Relaxed structures: C2/m NbAs2(001) on Pm-3m NbO(110)

6 cells of NbAs2(001) on 4 of NbO(110), with [010] along [1-12]; the film is strained by +3.8% and +0.9% in the plane and −1.6% along its normal. The learned potential PET-MAD placed the film on the substrate, for up to three pairs of terminations. DFT then relaxed up to 6 Å on each side of the interface, with the rest of the substrate held and the rest of the film rigid, and the same atoms of each slab alone.

The interface (48 As, 72 Nb and 48 O atoms), relaxed in r2SCAN+rVV10:
168
Lattice="8.4168 5.9516 0 -8.4168 5.9516 0 0 0 38.4" pbc="T T F"
O -0.009 1.115 6.678
O -4.218 7.067 6.678
O -0.009 7.067 6.678
O 4.199 7.067 6.678
Nb -6.318 7.319 7.103
Nb -2.109 7.319 7.103
Nb 2.099 7.319 7.103
Nb 6.307 7.319 7.103
O -2.116 2.928 8.265
O 2.092 2.928 8.265
O -2.116 8.88 8.265
O 2.092 8.88 8.265
Nb -0.003 0.096 8.428
Nb -4.211 6.048 8.428
Nb -0.003 6.048 8.428
Nb 4.205 6.048 8.428
O -4.216 4.314 9.58
O -0.008 4.314 9.58
O 4.2 4.314 9.58
O -0.008 10.265 9.58
Nb -2.111 4.387 9.71
Nb 2.097 4.387 9.71
Nb -6.317 7.368 9.747
Nb -2.108 7.368 9.747
Nb 2.1 7.368 9.747
Nb 6.308 7.368 9.747
Nb -2.111 10.339 9.71
Nb 2.097 10.339 9.71
O -0.002 1.402 9.926
O -4.211 7.354 9.926
O -0.002 7.354 9.926
O 4.206 7.354 9.926
Nb -4.205 3.009 11.272
Nb 0.004 3.01 11.272
Nb 4.212 3.009 11.272
O -6.319 5.912 11.252
O -2.11 5.912 11.252
O 2.098 5.912 11.252
O 6.306 5.912 11.252
Nb 0.003 8.961 11.272
Nb -2.104 1.488 12.752
O 0 1.488 12.752
Nb 2.104 1.488 12.752
Nb -6.313 4.464 12.752
O -4.208 4.464 12.752
Nb -2.104 4.464 12.752
O 0 4.464 12.752
Nb 2.104 4.464 12.752
O 4.208 4.464 12.752
Nb 6.313 4.464 12.752
O -4.208 7.439 12.752
Nb -2.104 7.439 12.752
O 0 7.439 12.752
Nb 2.104 7.439 12.752
O 4.208 7.439 12.752
O 0 10.415 12.752
Nb -0.014 0.034 14.241
O -2.099 2.957 14.178
O 2.144 3.007 14.236
Nb -4.205 5.974 14.227
Nb 0.039 5.964 14.244
O -2.094 8.931 14.203
O 2.087 8.885 14.193
Nb 4.215 5.965 14.262
O -4.246 4.384 15.621
O 0.005 4.459 15.63
Nb -2.078 1.475 15.694
O 0.009 1.534 15.747
Nb -2.159 4.375 15.691
Nb 6.304 4.467 15.714
Nb -2.095 7.414 15.676
Nb 2.07 10.325 15.673
O -0.021 10.363 15.68
Nb 2.109 1.571 15.787
O 4.228 4.456 15.787
O -4.185 7.439 15.777
O -0.016 7.406 15.819
Nb 2.075 7.407 15.803
O 4.208 7.402 15.768
Nb 2.179 4.447 15.867
O -2.254 5.868 16.943
O -6.301 5.948 16.962
O 6.388 5.979 17.043
Nb -4.189 2.977 17.23
O 2.088 5.979 17.198
Nb -0.008 3.184 17.255
Nb -0.175 9.001 17.312
Nb -3.766 8.896 17.407
As 2.251 2.923 18.3
O -0.185 5.014 18.271
Nb -6.333 4.59 18.393
O -4.247 4.534 18.501
O -0.036 10.675 18.501
Nb -2.209 4.732 18.63
Nb 6.431 5.109 18.858
O 4.734 4.116 19.018
As -2.356 7.419 19.143
As -1.157 2.223 19.181
Nb 1.415 5.66 19.181
As 1.571 8.211 19.175
As 4.487 6.949 19.267
As -5.789 6.391 20.029
Nb 1.052 2.776 20.888
Nb 3.816 4.916 20.873
Nb -0.412 7.727 20.936
Nb -3.339 5.973 21.105
Nb 6.449 6.911 21.153
Nb 2.316 9.818 21.225
As -0.657 5.14 21.379
As -3.506 3.29 21.566
As -7.725 6.141 21.643
As -4.82 8.239 21.649
As -1.981 10.161 21.583
As 2.157 7.019 21.691
As 2.034 4.325 22.943
As -0.735 2.385 23.043
As -2.163 7.321 23.04
As 4.785 6.304 23.098
As 0.553 9.248 23.054
As -4.986 5.329 23.196
Nb -2.387 4.64 23.634
Nb 0.359 6.582 23.629
Nb 1.813 1.673 23.653
Nb 4.647 3.677 23.662
Nb 7.41 5.609 23.677
Nb 3.24 8.597 23.678
As -3.288 2.911 25.497
As -0.482 4.895 25.497
As -7.496 5.886 25.497
As 2.323 6.878 25.497
As -4.691 7.87 25.497
As -1.885 9.854 25.497
As 0.929 2.933 25.861
As 3.734 4.917 25.861
As -3.28 5.909 25.861
As 6.54 6.901 25.861
As -0.474 7.893 25.861
As 2.331 9.877 25.861
Nb 0.042 1.203 27.694
Nb 2.848 3.187 27.694
Nb -4.166 4.179 27.694
Nb 5.654 5.171 27.694
Nb -1.361 6.163 27.694
Nb 1.445 8.146 27.694
As -1.556 3.466 28.247
As 1.25 5.45 28.247
As -5.764 6.442 28.247
As 4.056 7.434 28.247
As -2.958 8.426 28.247
As -0.153 10.41 28.247
As 1.187 2.559 29.836
As 3.992 4.543 29.836
As -3.022 5.535 29.836
As 6.798 6.527 29.836
As -0.216 7.519 29.836
As 2.59 9.502 29.836
Nb -3.22 2.841 30.308
Nb -0.414 4.825 30.308
Nb -7.428 5.817 30.308
Nb 2.391 6.809 30.308
Nb -4.622 7.801 30.308
Nb -1.817 9.785 30.308
As -0.995 2.676 31.729
As 1.811 4.66 31.729
As -5.203 5.652 31.729
As 4.616 6.644 31.729
As -2.398 7.636 31.729
As 0.408 9.62 31.729

The strained slab of C2/m NbAs2(001) alone (48 As and 24 Nb atoms), relaxed in r2SCAN+rVV10:
72
Lattice="8.4168 5.9516 0 -8.4168 5.9516 0 0 0 25.6" pbc="T T F"
As -0.846 2.594 6.629
As -2.339 7.556 6.643
As 0.57 9.583 6.631
As -3.982 4.119 6.824
As 5.595 5.13 6.796
As 1.613 5.201 7.027
Nb -3.135 5.969 8.345
Nb 6.784 6.888 8.288
Nb -0.401 7.859 8.269
Nb 2.338 9.788 8.311
Nb 0.96 2.974 8.377
Nb 3.72 4.916 8.463
As -0.596 5.194 8.949
As 2.147 7.145 8.907
As -4.842 8.175 8.888
As -3.283 3.042 9.006
As -7.564 6.15 8.953
As -1.914 10.017 8.95
As -0.691 2.382 10.418
As -4.919 5.356 10.363
As 4.916 6.349 10.378
As -2.071 7.35 10.43
As 0.673 9.298 10.401
As 2.067 4.296 10.51
Nb 1.883 1.659 10.999
Nb 4.676 3.643 10.966
Nb -2.322 4.654 10.987
Nb 7.498 5.662 10.96
Nb 0.475 6.629 10.997
Nb 3.274 8.621 10.977
As -3.22 2.923 12.822
As -0.414 4.907 12.822
As -7.428 5.899 12.822
As 2.391 6.891 12.822
As -4.623 7.883 12.822
As -1.817 9.867 12.822
As 0.997 2.946 13.187
As 3.802 4.93 13.187
As -3.212 5.922 13.187
As 6.608 6.914 13.187
As -0.406 7.905 13.187
As 2.399 9.889 13.187
Nb 0.11 1.216 15.019
Nb 2.916 3.199 15.019
Nb -4.098 4.191 15.019
Nb 5.721 5.183 15.019
Nb -1.292 6.175 15.019
Nb 1.513 8.159 15.019
As -1.487 3.479 15.572
As 1.318 5.463 15.572
As -5.696 6.455 15.572
As 4.124 7.447 15.572
As -2.89 8.439 15.572
As -0.085 10.422 15.572
As 1.255 2.572 17.161
As 4.06 4.556 17.161
As -2.954 5.548 17.161
As 6.866 6.539 17.161
As -0.148 7.531 17.161
As 2.658 9.515 17.161
Nb -3.152 2.854 17.633
Nb -0.346 4.838 17.633
Nb -7.36 5.83 17.633
Nb 2.459 6.822 17.633
Nb -4.554 7.813 17.633
Nb -1.749 9.797 17.633
As -0.927 2.689 19.055
As 1.879 4.673 19.055
As -5.135 5.665 19.055
As 4.684 6.657 19.055
As -2.33 7.649 19.055
As 0.476 9.633 19.055

The interface (48 As, 72 Nb and 48 O atoms), relaxed in r2SCAN+rVV10:
168
Lattice="8.4168 5.9516 0 -8.4168 5.9516 0 0 0 38.4" pbc="T T F"
O -0.009 1.115 6.54
O -4.218 7.067 6.54
O -0.009 7.067 6.54
O 4.199 7.067 6.54
Nb -6.318 7.319 6.964
Nb -2.109 7.319 6.964
Nb 2.099 7.319 6.964
Nb 6.307 7.319 6.964
O -2.116 2.928 8.126
O 2.092 2.928 8.126
O -2.116 8.88 8.126
O 2.092 8.88 8.126
Nb -0.003 0.096 8.289
Nb -4.211 6.048 8.289
Nb -0.003 6.048 8.289
Nb 4.205 6.048 8.289
O -4.216 4.314 9.441
O -0.008 4.314 9.441
O 4.2 4.314 9.441
O -0.008 10.265 9.441
Nb -2.111 4.387 9.571
Nb 2.097 4.387 9.571
Nb -6.317 7.368 9.608
Nb -2.108 7.368 9.608
Nb 2.1 7.368 9.608
Nb 6.308 7.368 9.608
Nb -2.111 10.339 9.571
Nb 2.097 10.339 9.571
O -0.002 1.402 9.787
O -4.211 7.354 9.787
O -0.002 7.354 9.787
O 4.206 7.354 9.787
Nb -4.205 3.009 11.133
Nb 0.004 3.01 11.133
Nb 4.212 3.009 11.133
O -6.319 5.912 11.113
O -2.11 5.912 11.113
O 2.098 5.912 11.113
O 6.306 5.912 11.113
Nb 0.003 8.961 11.133
Nb -2.104 1.488 12.613
O 0 1.488 12.613
Nb 2.104 1.488 12.613
Nb -6.313 4.464 12.613
O -4.208 4.464 12.613
Nb -2.104 4.464 12.613
O 0 4.464 12.613
Nb 2.104 4.464 12.613
O 4.208 4.464 12.613
Nb 6.313 4.464 12.613
O -4.208 7.439 12.613
Nb -2.104 7.439 12.613
O 0 7.439 12.613
Nb 2.104 7.439 12.613
O 4.208 7.439 12.613
O 0 10.415 12.613
Nb -0.007 0.045 14.139
O -2.096 2.922 14.1
O 2.106 2.987 14.082
Nb -0.022 5.984 14.103
Nb 4.276 5.952 14.123
O -2.104 8.89 14.075
O 2.101 8.969 14.066
Nb -4.227 5.946 14.151
Nb 2.154 7.447 15.429
O -0.016 10.397 15.444
Nb -2.135 4.438 15.52
O 0.008 4.428 15.503
O 4.203 4.406 15.542
Nb -6.305 7.395 15.531
Nb -2.062 10.405 15.499
O -4.238 4.382 15.562
Nb 2.119 4.506 15.572
Nb -2.069 7.334 15.621
O 0 7.386 15.616
O 0.012 1.52 15.697
Nb 6.327 7.298 15.719
O -4.215 7.408 15.655
O 4.234 7.439 15.655
Nb 2.004 10.396 15.698
O 2.063 6.103 16.939
O 6.357 5.791 17.039
O -2.072 5.894 16.965
O -6.358 5.993 16.995
Nb 4.073 3.008 17.097
Nb 0.158 3.136 17.098
Nb 4.067 8.936 17.207
Nb 1.037 8.208 17.796
O -0.451 9.355 17.925
O -3.983 4.722 18.303
O 0.032 4.94 18.269
Nb -1.914 4.402 18.381
O 4.144 4.701 18.351
Nb -2.218 10.076 18.372
Nb 2.043 4.827 18.47
Nb -5.958 4.866 18.622
As 5.096 7.96 19.454
Nb -0.195 6.243 20.103
Nb 2.469 8.444 20.122
Nb 1.034 1.604 20.159
Nb 3.922 3.566 20.168
As -4.881 6.878 20.404
Nb -3.477 4.6 20.454
Nb 6.467 5.825 20.469
As 0.706 10.91 20.605
As -1.932 8.694 20.684
As -0.679 3.681 20.783
As 2.338 5.761 20.849
As 2.161 2.969 22.149
As -2.044 5.936 22.216
As 0.738 7.883 22.164
As -0.594 1.034 22.317
As -4.902 3.749 22.346
As 4.962 4.899 22.306
Nb -6.465 6.221 22.703
Nb -3.664 8.164 22.731
Nb -0.83 10.174 22.743
Nb 0.488 5.245 22.763
Nb -2.24 3.18 22.851
Nb 3.35 7.107 22.856
As -0.362 3.492 24.642
As 2.422 5.458 24.641
As -4.563 6.476 24.603
As 5.264 7.415 24.649
As -1.763 8.458 24.613
As 1.06 10.449 24.607
As 1.093 1.455 25.015
As 3.899 3.439 25.015
As -3.115 4.431 25.015
As 6.705 5.423 25.015
As -0.309 6.415 25.015
As 2.496 8.399 25.015
Nb -1.203 4.686 26.857
Nb 1.603 6.67 26.857
Nb -5.411 7.662 26.857
Nb 4.409 8.654 26.857
Nb -2.605 9.646 26.857
Nb 0.2 11.63 26.857
As -1.396 1.985 27.391
As 1.409 3.969 27.391
As -5.604 4.961 27.391
As 4.215 5.953 27.391
As -2.799 6.945 27.391
As 0.007 8.929 27.391
As 1.35 1.078 28.97
As 4.155 3.062 28.97
As -2.858 4.054 28.97
As 6.961 5.046 28.97
As -0.053 6.038 28.97
As 2.753 8.021 28.97
Nb -0.252 3.343 29.436
Nb 2.554 5.327 29.436
Nb -4.46 6.318 29.436
Nb 5.359 7.31 29.436
Nb -1.655 8.302 29.436
Nb 1.151 10.286 29.436
As -1.202 1.713 31.484
As 1.603 3.697 31.484
As -5.411 4.688 31.484
As 4.409 5.68 31.484
As -2.605 6.672 31.484
As 0.201 8.656 31.484
As -0.776 4.089 31.897
As 2.029 6.073 31.897
As -4.985 7.065 31.897
As 4.835 8.057 31.897
As -2.179 9.049 31.897
As 0.626 11.033 31.897

The strained slab of C2/m NbAs2(001) alone (48 As and 24 Nb atoms), relaxed in r2SCAN+rVV10:
72
Lattice="8.4168 5.9516 0 -8.4168 5.9516 0 0 0 25.6" pbc="T T F"
As -1.031 4.311 7.076
As 1.775 6.294 7.076
As -5.239 7.286 7.076
As 4.58 8.278 7.076
As -2.433 9.27 7.076
As 0.372 11.254 7.076
Nb 0.474 2.19 7.422
Nb 3.28 4.173 7.422
Nb -3.734 5.165 7.422
Nb 6.085 6.157 7.422
Nb -0.928 7.149 7.422
Nb 1.877 9.133 7.422
As -0.682 0.849 9.222
As 2.123 2.833 9.222
As -4.891 3.825 9.222
As 4.929 4.817 9.222
As -2.085 5.809 9.222
As 0.721 7.793 9.222
Nb -2.24 3.049 9.326
Nb 0.566 5.033 9.326
Nb -6.448 6.025 9.326
Nb 3.371 7.017 9.326
Nb -3.643 8.009 9.326
Nb -0.837 9.992 9.326
As -0.384 3.4 11.242
As 2.422 5.384 11.242
As -4.592 6.376 11.242
As 5.227 7.368 11.242
As -1.787 8.36 11.242
As 1.019 10.344 11.242
As 1.088 1.334 11.656
As 3.893 3.318 11.656
As -3.121 4.31 11.656
As 6.699 5.302 11.656
As -0.315 6.294 11.656
As 2.49 8.278 11.656
Nb -1.208 4.566 13.498
Nb 1.597 6.549 13.498
Nb -5.417 7.541 13.498
Nb 4.403 8.533 13.498
Nb -2.611 9.525 13.498
Nb 0.194 11.509 13.498
As -1.402 1.865 14.032
As 1.404 3.849 14.032
As -5.61 4.84 14.032
As 4.209 5.832 14.032
As -2.805 6.824 14.032
As 0.001 8.808 14.032
As 1.344 0.957 15.611
As 4.15 2.941 15.611
As -2.864 3.933 15.611
As 6.955 4.925 15.611
As -0.059 5.917 15.611
As 2.747 7.901 15.611
Nb -0.258 3.222 16.077
Nb 2.548 5.206 16.077
Nb -4.466 6.198 16.077
Nb 5.354 7.19 16.077
Nb -1.66 8.181 16.077
Nb 1.145 10.165 16.077
As -1.208 1.592 18.125
As 1.597 3.576 18.125
As -5.417 4.568 18.125
As 4.403 5.56 18.125
As -2.611 6.552 18.125
As 0.195 8.535 18.125
As -0.782 3.969 18.538
As 2.023 5.953 18.538
As -4.991 6.944 18.538
As 4.829 7.936 18.538
As -2.185 8.928 18.538
As 0.621 10.912 18.538

The interface (48 As, 72 Nb and 48 O atoms), relaxed in r2SCAN+rVV10:
168
Lattice="8.4168 5.9516 0 -8.4168 5.9516 0 0 0 38.4" pbc="T T F"
O -0.009 1.115 6.796
O -4.218 7.067 6.796
O -0.009 7.067 6.796
O 4.199 7.067 6.796
Nb -6.318 7.319 7.22
Nb -2.109 7.319 7.22
Nb 2.099 7.319 7.22
Nb 6.307 7.319 7.22
O -2.116 2.928 8.383
O 2.092 2.928 8.383
O -2.116 8.88 8.383
O 2.092 8.88 8.383
Nb -0.003 0.096 8.546
Nb -4.211 6.048 8.546
Nb -0.003 6.048 8.546
Nb 4.205 6.048 8.546
O -4.216 4.314 9.697
O -0.008 4.314 9.697
O 4.2 4.314 9.697
O -0.008 10.265 9.697
Nb -2.111 4.387 9.828
Nb 2.097 4.387 9.828
Nb -2.111 10.339 9.828
Nb 2.097 10.339 9.828
Nb -6.317 7.368 9.865
Nb -2.108 7.368 9.865
Nb 2.1 7.368 9.865
Nb 6.308 7.368 9.865
O -0.002 1.402 10.044
O -4.211 7.354 10.044
O -0.002 7.354 10.044
O 4.206 7.354 10.044
Nb -4.205 3.009 11.389
Nb 0.004 3.01 11.389
Nb 4.212 3.009 11.389
O -6.319 5.912 11.37
O -2.11 5.912 11.37
O 2.098 5.912 11.37
O 6.306 5.912 11.37
Nb 0.003 8.961 11.389
Nb -2.104 1.488 12.869
O 0 1.488 12.869
Nb 2.104 1.488 12.869
Nb -6.313 4.464 12.869
O -4.208 4.464 12.869
Nb -2.104 4.464 12.869
O 0 4.464 12.869
Nb 2.104 4.464 12.869
O 4.208 4.464 12.869
Nb 6.313 4.464 12.869
O -4.208 7.439 12.869
Nb -2.104 7.439 12.869
O 0 7.439 12.869
Nb 2.104 7.439 12.869
O 4.208 7.439 12.869
O 0 10.415 12.869
Nb -0.002 0.052 14.347
O -2.106 2.978 14.322
O 2.115 2.95 14.349
O -2.104 8.897 14.343
O 2.102 8.925 14.308
Nb -4.193 5.983 14.373
Nb -0.009 5.951 14.377
Nb 4.21 5.971 14.367
O -4.225 4.403 15.742
O 0.001 10.399 15.704
O -0.01 4.385 15.797
O 4.217 4.395 15.795
Nb 2.109 7.402 15.754
Nb 6.304 7.424 15.792
Nb -2.097 10.384 15.821
O -0.005 1.499 15.884
Nb -2.133 4.432 15.87
Nb 2.109 4.391 15.868
Nb -2.107 7.349 15.876
Nb -6.309 7.421 15.938
O -4.199 7.417 15.942
O 0.006 7.414 15.872
O 4.205 7.429 15.906
Nb 2.101 10.358 15.856
O 2.177 5.96 17.136
O -6.396 5.906 17.21
O 6.368 6.008 17.166
O -2.085 5.9 17.263
Nb 0.017 9.035 17.282
Nb -4.341 3.082 17.411
Nb 0.037 3.067 17.43
Nb 4.242 3.099 17.461
O -4.278 4.75 18.446
O 0.025 4.701 18.524
O 4.259 4.72 18.585
Nb 6.358 4.667 18.614
O -0.013 10.545 18.636
Nb -6.356 4.55 18.699
As 2.129 2.326 18.813
Nb -2.138 4.52 18.814
Nb 2.076 4.937 18.812
As 0.571 7.288 19.183
As -3.34 7.848 20.116
As 3.987 8.166 20.096
As -1.396 6.412 20.331
As 6.098 6.782 20.384
As -0.761 2.727 20.467
As -6.429 6.667 20.705
As 1.28 8.915 20.764
As -3.634 4.547 20.974
As -2.078 9.73 21.026
As 3.107 5.497 21.122
Nb 1.195 2.61 22.427
Nb -4.392 6.621 22.446
Nb -1.574 4.646 22.47
Nb 5.345 5.561 22.62
Nb 2.735 7.635 22.561
Nb -0.184 9.602 22.723
As -0.398 0.364 23.147
As 3.765 3.313 23.125
As 1.029 5.348 23.102
As -3.174 2.362 23.203
As -5.97 4.414 23.196
As -1.773 7.335 23.212
As -0.498 3.174 24.531
As -3.307 5.148 24.544
As -6.149 7.131 24.512
As 0.908 8.104 24.606
As 3.68 6.153 24.669
As -1.955 10.136 24.7
Nb 2.078 3.868 25.194
Nb -0.728 5.852 25.194
Nb 6.286 6.844 25.194
Nb -3.533 7.836 25.194
Nb 3.481 8.828 25.194
Nb 0.675 10.811 25.194
As -0.221 0.634 27.038
As -3.027 2.618 27.038
As 3.987 3.61 27.038
As -5.833 4.602 27.038
As 1.181 5.594 27.038
As -1.624 7.578 27.038
As 1.222 2.675 27.434
As -1.584 4.658 27.434
As 5.43 5.65 27.434
As -4.389 6.642 27.434
As 2.625 7.634 27.434
As -0.181 9.618 27.434
Nb 3.107 2.363 29.345
Nb 0.301 4.347 29.345
Nb 7.315 5.338 29.345
Nb -2.504 6.33 29.345
Nb 4.51 7.322 29.345
Nb 1.704 9.306 29.345
As -1.247 2.153 29.493
As -4.052 4.137 29.493
As 2.962 5.129 29.493
As -6.858 6.121 29.493
As 0.156 7.113 29.493
As -2.649 9.097 29.493
Nb 0.263 1.306 31.361
Nb -2.542 3.29 31.361
Nb 4.472 4.282 31.361
Nb -5.348 5.274 31.361
Nb 1.666 6.266 31.361
Nb -1.14 8.25 31.361
As 1.788 3.478 31.629
As -1.018 5.461 31.629
As 5.996 6.453 31.629
As -3.823 7.445 31.629
As 3.19 8.437 31.629
As 0.385 10.421 31.629

The strained slab of C2/m NbAs2(001) alone (48 As and 24 Nb atoms), relaxed in r2SCAN+rVV10:
72
Lattice="8.4168 5.9516 0 -8.4168 5.9516 0 0 0 25.6" pbc="T T F"
As 1.685 3.208 7.044
As -1.12 5.191 7.044
As 5.894 6.184 7.044
As -3.927 7.175 7.044
As 3.088 8.166 7.044
As 0.282 10.151 7.044
As -0.704 2.805 7.558
As -3.509 4.79 7.558
As 3.504 5.781 7.558
As -6.315 6.773 7.558
As 0.699 7.765 7.558
As -2.107 9.749 7.558
Nb 1.202 2.524 9.498
Nb -1.603 4.508 9.498
Nb 5.411 5.5 9.498
Nb -4.409 6.491 9.498
Nb 2.605 7.483 9.498
Nb -0.2 9.467 9.498
As 3.815 3.242 10.027
As 1.009 5.226 10.027
As 8.023 6.218 10.027
As -1.796 7.21 10.027
As 5.218 8.202 10.027
As 2.412 10.185 10.027
As -0.517 3.074 11.553
As -3.322 5.057 11.553
As 3.692 6.049 11.553
As -6.128 7.041 11.553
As 0.886 8.033 11.553
As -1.92 10.017 11.553
Nb 2.09 3.777 12.097
Nb -0.716 5.761 12.097
Nb 6.298 6.753 12.097
Nb -3.521 7.744 12.097
Nb 3.493 8.736 12.097
Nb 0.687 10.72 12.097
As -0.209 0.543 13.941
As -3.015 2.527 13.941
As 3.999 3.519 13.941
As -5.821 4.511 13.941
As 1.193 5.503 13.941
As -1.612 7.487 13.941
As 1.234 2.583 14.338
As -1.572 4.567 14.338
As 5.442 5.559 14.338
As -4.377 6.551 14.338
As 2.637 7.543 14.338
As -0.169 9.527 14.338
Nb 3.119 2.272 16.249
Nb 0.314 4.255 16.249
Nb 7.328 5.247 16.249
Nb -2.492 6.239 16.249
Nb 4.522 7.231 16.249
Nb 1.716 9.215 16.249
As -1.235 2.062 16.397
As -4.04 4.046 16.397
As 2.974 5.038 16.397
As -6.846 6.03 16.397
As 0.168 7.022 16.397
As -2.637 9.006 16.397
Nb 0.275 1.215 18.265
Nb -2.53 3.199 18.265
Nb 4.484 4.191 18.265
Nb -5.336 5.183 18.265
Nb 1.678 6.175 18.265
Nb -1.127 8.159 18.265
As 1.8 3.386 18.532
As -1.006 5.37 18.532
As 6.008 6.362 18.532
As -3.811 7.354 18.532
As 3.202 8.346 18.532
As 0.397 10.33 18.532
